Relaxed surfaces of AuBe2Cu2 (I4/mmm)

Miller indices refer to the conventional cell with roughly a = 2.8 Å, c = 14.1 Å. A slab's termination, or an adsorbate's site, needn't be the most stable one. Unless it was free, the lattice is the bulk crystal's, which may come from another functional.

A (001) slab (2 Au, 4 Be and 4 Cu atoms), relaxed in r2SCAN with the first 4 atoms held:
10
Lattice="2.8951 0 0 0 2.8951 0 0 0 26.0807" pbc="T T F"
Be 1.448 1.448 10.749
Au 0 0 12.277
Be 1.448 1.448 13.804
Cu 0 0 14.927
Be 0 0 7.205
Cu 1.448 1.448 8.12
Cu 0 0 9.603
Cu 1.448 1.448 16.309
Be 0 0 17.602
Au 1.448 1.448 18.961

A (001) slab with C added as an adsorbate (8 Au, 16 Be, 1 C and 16 Cu atoms), relaxed in r2SCAN with the first 28 atoms held:
41
Lattice="5.7902 0 0 0 5.7902 0 0 0 26.0807" pbc="T T F"
Au 1.448 1.448 5.87
Au 4.343 1.448 5.87
Au 1.448 4.343 5.87
Au 4.343 4.343 5.87
Be 0 0 7.229
Be 2.895 0 7.229
Be 0 2.895 7.229
Be 2.895 2.895 7.229
Cu 1.448 1.448 8.522
Cu 4.343 1.448 8.522
Cu 1.448 4.343 8.522
Cu 4.343 4.343 8.522
Cu 0 0 9.904
Cu 2.895 0 9.904
Cu 0 2.895 9.904
Cu 2.895 2.895 9.904
Be 1.448 1.448 11.027
Be 4.343 1.448 11.027
Be 1.448 4.343 11.027
Be 4.343 4.343 11.027
Au 0 0 12.554
Au 2.895 0 12.554
Au 0 2.895 12.554
Au 2.895 2.895 12.554
Be 1.448 1.448 14.082
Be 4.343 1.448 14.082
Be 1.448 4.343 14.082
Be 4.343 4.343 14.082
Cu 3.011 3.011 15.298
Cu 5.674 3.011 15.3
Cu 3.011 5.674 15.3
Cu 5.674 5.674 15.302
Cu 1.449 1.449 16.262
Cu 4.34 1.448 16.751
Cu 1.448 4.34 16.751
Cu 4.341 4.341 17.107
Be 0.27 0.27 17.893
Be 2.622 0.269 17.898
Be 0.269 2.622 17.898
Be 2.622 2.622 17.902
C 1.445 1.445 18.346

A (001) slab (8 Au, 16 Be and 16 Cu atoms), relaxed in r2SCAN with the first 28 atoms held:
40
Lattice="5.7902 0 0 0 5.7902 0 0 0 26.0807" pbc="T T F"
Au 1.448 1.448 5.87
Au 4.343 1.448 5.87
Au 1.448 4.343 5.87
Au 4.343 4.343 5.87
Be 0 0 7.229
Be 2.895 0 7.229
Be 0 2.895 7.229
Be 2.895 2.895 7.229
Cu 1.448 1.448 8.522
Cu 4.343 1.448 8.522
Cu 1.448 4.343 8.522
Cu 4.343 4.343 8.522
Cu 0 0 9.904
Cu 2.895 0 9.904
Cu 0 2.895 9.904
Cu 2.895 2.895 9.904
Be 1.448 1.448 11.027
Be 4.343 1.448 11.027
Be 1.448 4.343 11.027
Be 4.343 4.343 11.027
Au 0 0 12.554
Au 2.895 0 12.554
Au 0 2.895 12.554
Au 2.895 2.895 12.554
Be 1.448 1.448 14.082
Be 4.343 1.448 14.082
Be 1.448 4.343 14.082
Be 4.343 4.343 14.082
Cu 2.933 0.037 15.238
Cu 0.037 2.933 15.238
Cu 2.86 2.86 15.237
Cu 5.754 5.754 15.238
Cu 1.379 1.379 16.723
Cu 4.414 1.519 16.724
Cu 4.274 4.274 16.727
Cu 1.519 4.414 16.724
Be 2.98 0.087 17.628
Be 2.811 2.811 17.628
Be 0.087 2.98 17.628
Be 5.708 5.708 17.628

A (001) slab with CO added as an adsorbate (8 Au, 16 Be, 1 C, 16 Cu and 1 O atoms), relaxed in r2SCAN with the first 28 atoms held:
42
Lattice="5.7902 0 0 0 5.7902 0 0 0 26.0807" pbc="T T F"
Au 1.448 1.448 5.87
Au 4.343 1.448 5.87
Au 1.448 4.343 5.87
Au 4.343 4.343 5.87
Be 0 0 7.229
Be 2.895 0 7.229
Be 0 2.895 7.229
Be 2.895 2.895 7.229
Cu 1.448 1.448 8.522
Cu 4.343 1.448 8.522
Cu 1.448 4.343 8.522
Cu 4.343 4.343 8.522
Cu 0 0 9.904
Cu 2.895 0 9.904
Cu 0 2.895 9.904
Cu 2.895 2.895 9.904
Be 1.448 1.448 11.027
Be 4.343 1.448 11.027
Be 1.448 4.343 11.027
Be 4.343 4.343 11.027
Au 0 0 12.554
Au 2.895 0 12.554
Au 0 2.895 12.554
Au 2.895 2.895 12.554
Be 1.448 1.448 14.082
Be 4.343 1.448 14.082
Be 1.448 4.343 14.082
Be 4.343 4.343 14.082
Cu 2.978 2.992 15.268
Cu 5.702 3.029 15.299
Cu 2.978 5.694 15.268
Cu 5.702 5.656 15.299
Cu 1.438 1.448 16.317
Cu 4.342 1.448 16.617
Cu 1.51 4.343 16.782
Cu 4.294 4.343 17.062
Be 0.18 0.141 17.815
Be 0.18 2.754 17.815
Be 2.658 0.21 17.945
Be 2.658 2.685 17.945
C 1.183 1.448 18.356
O 2.527 1.448 18.954

A (001) slab with CO added as an adsorbate (8 Au, 16 Be, 1 C, 16 Cu and 1 O atoms), relaxed in r2SCAN with the first 28 atoms held:
42
Lattice="5.7902 0 0 0 5.7902 0 0 0 26.0807" pbc="T T F"
Au 1.448 1.448 5.87
Au 4.343 1.448 5.87
Au 1.448 4.343 5.87
Au 4.343 4.343 5.87
Be 0 0 7.229
Be 2.895 0 7.229
Be 0 2.895 7.229
Be 2.895 2.895 7.229
Cu 1.448 1.448 8.522
Cu 4.343 1.448 8.522
Cu 1.448 4.343 8.522
Cu 4.343 4.343 8.522
Cu 0 0 9.904
Cu 2.895 0 9.904
Cu 0 2.895 9.904
Cu 2.895 2.895 9.904
Be 1.448 1.448 11.027
Be 4.343 1.448 11.027
Be 1.448 4.343 11.027
Be 4.343 4.343 11.027
Au 0 0 12.554
Au 2.895 0 12.554
Au 0 2.895 12.554
Au 2.895 2.895 12.554
Be 1.448 1.448 14.082
Be 4.343 1.448 14.082
Be 1.448 4.343 14.082
Be 4.343 4.343 14.082
Cu 2.923 2.923 15.245
Cu 5.762 2.863 15.226
Cu 2.863 5.762 15.226
Cu 0.036 0.036 15.261
Cu 4.293 1.378 16.712
Cu 1.493 1.493 16.721
Cu 1.378 4.293 16.712
Cu 4.41 4.41 16.704
Be 5.712 2.83 17.605
Be 2.97 2.97 17.608
Be 2.83 5.712 17.605
Be 0.065 0.065 17.84
C 0.027 0.027 19.538
O 0.017 0.017 20.678
